Relaxed structures: Fm-3m NdTe(100) on Fm-3m NdSb(100)

1 cell of NdTe(100) on 1 of NdSb(100), with [01-1] along [011]; the film is strained by +0.8% and +0.8% in the plane and +0.1% along its normal. The learned potential PET-MAD placed the film on the substrate, for up to three pairs of terminations. DFT then relaxed up to 6 Å on each side of the interface, with the rest of the substrate held and the rest of the film rigid, and the same atoms of each slab alone.

The interface (8 Nd, 4 Sb and 4 Te atoms), relaxed in r2SCAN+rVV10:
16
Lattice="4.5158 0 0 0 4.5158 0 0 0 36" pbc="T T F"
Sb 4.513 0.017 6.501
Nd 2.258 2.276 6.656
Nd 0 0.011 9.815
Sb 2.254 2.27 9.832
Sb 4.514 0.012 13.011
Nd 2.256 2.27 13.015
Nd 4.514 0.014 16.161
Sb 2.256 2.272 16.246
Te 4.515 0.014 19.394
Nd 2.257 2.272 19.381
Nd 4.515 0.015 22.588
Te 2.257 2.273 22.572
Te 0 0.016 25.641
Nd 2.257 2.273 25.811
Nd 0.005 0.018 28.728
Te 2.262 2.274 29.164

The strained slab of Fm-3m NdTe(100) alone (4 Nd and 4 Te atoms), relaxed in r2SCAN+rVV10:
8
Lattice="4.5158 0 0 0 4.5158 0 0 0 24" pbc="T T F"
Te 0.006 0.006 7.059
Nd 2.264 2.264 7.582
Nd 0.005 0.004 10.311
Te 2.263 2.262 10.588
Te 0.006 0.004 13.541
Nd 2.263 2.262 13.711
Nd 0.011 0.006 16.629
Te 2.268 2.263 17.065
